Relaxed surfaces of ScBO3 (R-3c)

Miller indices refer to the conventional cell with roughly a = 4.7 Å, c = 15.3 Å. A slab's termination, or an adsorbate's site, needn't be the most stable one. Unless it was free, the lattice is the bulk crystal's, which may come from another functional.

A (10-14) slab (6 B, 18 O and 6 Sc atoms), relaxed in r2SCAN:
30
Lattice="4.7627 0 0 0 7.5008 0 0 0 22.1324" pbc="T T F"
O 0.814 3.166 7.516
O 3.948 6.916 7.516
O 1.35 0.258 8.15
B 4.72 0.273 8.219
B 0.043 4.023 8.219
O 3.412 4.009 8.15
Sc 2.309 2.165 8.335
Sc 2.454 5.915 8.335
O 4.108 1.202 9.074
O 0.655 4.952 9.074
O 1.707 2.443 10.273
O 3.056 6.194 10.273
Sc 0 1.453 11.066
B 2.403 3.328 11.066
O 3.77 3.328 11.066
Sc 0 5.203 11.066
O 0.993 7.078 11.066
B 2.359 7.078 11.066
O 3.056 0.462 11.859
O 1.707 4.212 11.859
O 0.655 1.703 13.058
O 4.108 5.454 13.058
Sc 2.454 0.74 13.797
Sc 2.309 4.491 13.797
B 0.043 2.633 13.914
B 4.72 6.383 13.914
O 3.412 2.647 13.982
O 1.35 6.397 13.982
O 0.814 3.49 14.616
O 3.948 7.24 14.616

A (10-14) slab with OH added as an adsorbate (12 B, 1 H, 37 O and 12 Sc atoms, net moment 1 μB), relaxed in r2SCAN with the first 36 atoms held:
62
Lattice="4.7627 7.5008 0 -4.7627 7.5008 0 0 0 22.1324" pbc="T T F"
O 0.814 3.166 6.266
O -0.814 6.916 6.266
O 3.948 6.916 6.266
O 0.814 10.667 6.266
O -1.35 4.009 6.9
O -3.412 7.759 6.9
O 1.35 7.759 6.9
O -1.35 11.51 6.9
B -0.043 0.273 6.969
B 0.043 4.023 6.969
B -0.043 7.773 6.969
B 0.043 11.524 6.969
Sc -2.309 5.915 7.085
Sc 2.454 5.915 7.085
Sc -2.454 9.666 7.085
Sc 2.309 9.666 7.085
O -0.655 1.202 7.824
O 0.655 4.952 7.824
O -0.655 8.703 7.824
O 0.655 12.453 7.824
O -1.707 6.194 9.023
O 3.056 6.194 9.023
O -3.056 9.944 9.023
O 1.707 9.944 9.023
Sc 0 1.453 9.816
O -0.993 3.328 9.816
Sc 0 5.203 9.816
O -3.77 7.078 9.816
B -2.403 7.078 9.816
O 0.993 7.078 9.816
B 2.359 7.078 9.816
Sc 0 8.953 9.816
B -2.359 10.829 9.816
O -0.993 10.829 9.816
B 2.403 10.829 9.816
Sc 0 12.704 9.816
O 1.729 4.257 10.578
O -1.703 7.941 10.625
O 3.05 7.95 10.628
O 1.71 11.696 10.635
O 0.705 1.823 11.682
O 0.637 9.214 11.832
O -0.657 12.939 11.792
O -0.606 5.352 11.892
Sc 2.375 4.529 12.465
Sc 2.406 8.217 12.544
Sc -2.41 4.373 12.578
Sc -2.41 8.255 12.634
B -0.039 6.362 12.703
B 0.014 10.138 12.687
O -1.383 10.184 12.747
B -0.024 13.818 12.685
O -3.408 6.317 12.75
O 1.356 6.382 12.759
B 0.122 2.376 12.893
O -1.338 2.476 12.867
O 0.658 3.697 13.325
O -0.824 7.238 13.34
O 3.932 7.137 13.407
O 0.792 10.986 13.395
O 0.78 1.549 13.986
H 0.146 0.81 14.168

A (10-14) slab with OH added as an adsorbate (12 B, 1 H, 37 O and 12 Sc atoms, net moment 1 μB), relaxed in r2SCAN with the first 36 atoms held:
62
Lattice="4.7627 7.5008 0 -4.7627 7.5008 0 0 0 22.1324" pbc="T T F"
O 0.814 3.166 6.266
O -0.814 6.916 6.266
O 3.948 6.916 6.266
O 0.814 10.667 6.266
O -1.35 4.009 6.9
O -3.412 7.759 6.9
O 1.35 7.759 6.9
O -1.35 11.51 6.9
B -0.043 0.273 6.969
B 0.043 4.023 6.969
B -0.043 7.773 6.969
B 0.043 11.524 6.969
Sc -2.309 5.915 7.085
Sc 2.454 5.915 7.085
Sc -2.454 9.666 7.085
Sc 2.309 9.666 7.085
O -0.655 1.202 7.824
O 0.655 4.952 7.824
O -0.655 8.703 7.824
O 0.655 12.453 7.824
O -1.707 6.194 9.023
O 3.056 6.194 9.023
O -3.056 9.944 9.023
O 1.707 9.944 9.023
Sc 0 1.453 9.816
O -0.993 3.328 9.816
Sc 0 5.203 9.816
O -3.77 7.078 9.816
B -2.403 7.078 9.816
O 0.993 7.078 9.816
B 2.359 7.078 9.816
Sc 0 8.953 9.816
B -2.359 10.829 9.816
O -0.993 10.829 9.816
B 2.403 10.829 9.816
Sc 0 12.704 9.816
O 1.709 4.214 10.612
O -1.708 7.958 10.615
O 3.06 7.955 10.611
O 1.714 11.718 10.611
O 0.685 1.707 11.815
O -0.671 5.478 11.834
O 0.664 9.228 11.751
O -0.596 12.901 11.842
Sc -2.421 4.469 12.529
Sc 2.329 4.495 12.547
Sc -2.319 8.23 12.535
B 0.042 10.095 12.635
B 0.076 2.648 12.66
O -1.312 2.684 12.71
B -0.02 6.392 12.674
O 1.367 6.372 12.719
Sc 2.464 8.268 12.656
O -1.342 10.122 12.723
B -0.001 13.859 12.679
O -3.367 6.372 12.756
O 0.848 3.494 13.372
O 3.992 7.223 13.359
O -0.755 7.286 13.39
O 0.815 10.929 13.405
H 0.477 8.353 14.312
O 1.357 8.797 14.432

A (10-14) slab (12 B, 36 O and 12 Sc atoms), relaxed in HSE06+D4 with the first 36 atoms held:
60
Lattice="4.7627 7.5008 0 -4.7627 7.5008 0 0 0 22.1324" pbc="T T F"
O 0.814 3.166 6.266
O -0.814 6.916 6.266
O 3.948 6.916 6.266
O 0.814 10.667 6.266
O -1.35 4.009 6.9
O -3.412 7.759 6.9
O 1.35 7.759 6.9
O -1.35 11.51 6.9
B -0.043 0.273 6.969
B 0.043 4.023 6.969
B -0.043 7.773 6.969
B 0.043 11.524 6.969
Sc -2.309 5.915 7.085
Sc 2.454 5.915 7.085
Sc -2.454 9.666 7.085
Sc 2.309 9.666 7.085
O -0.655 1.202 7.824
O 0.655 4.952 7.824
O -0.655 8.703 7.824
O 0.655 12.453 7.824
O -1.707 6.194 9.023
O 3.056 6.194 9.023
O -3.056 9.944 9.023
O 1.707 9.944 9.023
Sc 0 1.453 9.816
O -0.993 3.328 9.816
Sc 0 5.203 9.816
O -3.77 7.078 9.816
B -2.403 7.078 9.816
O 0.993 7.078 9.816
B 2.359 7.078 9.816
Sc 0 8.953 9.816
B -2.359 10.829 9.816
O -0.993 10.829 9.816
B 2.403 10.829 9.816
Sc 0 12.704 9.816
O 1.708 4.215 10.598
O -1.708 7.966 10.598
O 3.055 7.966 10.598
O 1.708 11.716 10.598
O 0.657 1.701 11.799
O -0.657 5.451 11.799
O 0.657 9.202 11.799
O -0.657 12.952 11.799
Sc -2.454 4.487 12.528
Sc 2.309 4.487 12.528
Sc -2.309 8.237 12.528
Sc 2.454 8.237 12.528
B 0.044 2.632 12.645
B -0.044 6.382 12.645
B 0.044 10.133 12.645
B -0.044 13.883 12.645
O -1.347 2.642 12.715
O -3.416 6.392 12.715
O 1.347 6.392 12.715
O -1.347 10.143 12.715
O 0.816 3.488 13.341
O -0.816 7.238 13.341
O 3.947 7.238 13.341
O 0.816 10.989 13.341

A (10-14) slab with OH added as an adsorbate (12 B, 1 H, 37 O and 12 Sc atoms, net moment 1 μB), relaxed in HSE06+D4 with the first 36 atoms held:
62
Lattice="4.7627 7.5008 0 -4.7627 7.5008 0 0 0 22.1324" pbc="T T F"
O 0.814 3.166 6.266
O -0.814 6.916 6.266
O 3.948 6.916 6.266
O 0.814 10.667 6.266
O -1.35 4.009 6.9
O -3.412 7.759 6.9
O 1.35 7.759 6.9
O -1.35 11.51 6.9
B -0.043 0.273 6.969
B 0.043 4.023 6.969
B -0.043 7.773 6.969
B 0.043 11.524 6.969
Sc -2.309 5.915 7.085
Sc 2.454 5.915 7.085
Sc -2.454 9.666 7.085
Sc 2.309 9.666 7.085
O -0.655 1.202 7.824
O 0.655 4.952 7.824
O -0.655 8.703 7.824
O 0.655 12.453 7.824
O -1.707 6.194 9.023
O 3.056 6.194 9.023
O -3.056 9.944 9.023
O 1.707 9.944 9.023
Sc 0 1.453 9.816
O -0.993 3.328 9.816
Sc 0 5.203 9.816
O -3.77 7.078 9.816
B -2.403 7.078 9.816
O 0.993 7.078 9.816
B 2.359 7.078 9.816
Sc 0 8.953 9.816
B -2.359 10.829 9.816
O -0.993 10.829 9.816
B 2.403 10.829 9.816
Sc 0 12.704 9.816
O 1.73 4.255 10.576
O -1.705 7.945 10.616
O 3.048 7.952 10.619
O 1.709 11.698 10.624
O 0.703 1.815 11.673
O 0.635 9.215 11.82
O -0.656 12.942 11.776
O -0.613 5.351 11.871
Sc 2.391 4.548 12.443
Sc 2.402 8.222 12.528
Sc -2.411 4.386 12.554
Sc -2.41 8.253 12.609
O -3.413 6.326 12.726
B -0.048 6.361 12.672
O 1.349 6.378 12.729
B 0.013 10.145 12.664
O -1.381 10.193 12.725
B -0.026 13.827 12.662
O -1.335 2.476 12.849
B 0.116 2.359 12.877
O 0.66 3.691 13.309
O -0.828 7.237 13.311
O 3.924 7.14 13.375
O 0.794 10.995 13.361
O 0.778 1.551 13.969
H 0.155 0.807 14.138

A (10-14) slab with OH added as an adsorbate (12 B, 1 H, 37 O and 12 Sc atoms, net moment 1 μB), relaxed in HSE06+D4 with the first 36 atoms held:
62
Lattice="4.7627 7.5008 0 -4.7627 7.5008 0 0 0 22.1324" pbc="T T F"
O 0.814 3.166 6.266
O -0.814 6.916 6.266
O 3.948 6.916 6.266
O 0.814 10.667 6.266
O -1.35 4.009 6.9
O -3.412 7.759 6.9
O 1.35 7.759 6.9
O -1.35 11.51 6.9
B -0.043 0.273 6.969
B 0.043 4.023 6.969
B -0.043 7.773 6.969
B 0.043 11.524 6.969
Sc -2.309 5.915 7.085
Sc 2.454 5.915 7.085
Sc -2.454 9.666 7.085
Sc 2.309 9.666 7.085
O -0.655 1.202 7.824
O 0.655 4.952 7.824
O -0.655 8.703 7.824
O 0.655 12.453 7.824
O -1.707 6.194 9.023
O 3.056 6.194 9.023
O -3.056 9.944 9.023
O 1.707 9.944 9.023
Sc 0 1.453 9.816
O -0.993 3.328 9.816
Sc 0 5.203 9.816
O -3.77 7.078 9.816
B -2.403 7.078 9.816
O 0.993 7.078 9.816
B 2.359 7.078 9.816
Sc 0 8.953 9.816
B -2.359 10.829 9.816
O -0.993 10.829 9.816
B 2.403 10.829 9.816
Sc 0 12.704 9.816
O 1.708 4.213 10.602
O -1.708 7.961 10.605
O 3.057 7.961 10.602
O 1.71 11.718 10.597
O 0.688 1.707 11.807
O -0.688 5.477 11.804
O 0.662 9.216 11.763
O -0.621 12.934 11.81
Sc -2.452 4.464 12.522
Sc 2.34 4.483 12.524
Sc -2.324 8.234 12.51
B 0.069 2.648 12.643
B -0.023 6.368 12.635
Sc 2.463 8.266 12.613
B 0.047 10.121 12.624
B -0.014 13.877 12.648
O -1.318 2.667 12.695
O -3.381 6.389 12.72
O 1.36 6.351 12.68
O -1.344 10.113 12.713
O 0.836 3.507 13.338
O 3.983 7.236 13.335
O 0.809 10.974 13.338
O -0.746 7.26 13.374
H 0.38 8.009 14.179
O 1.269 8.428 14.478
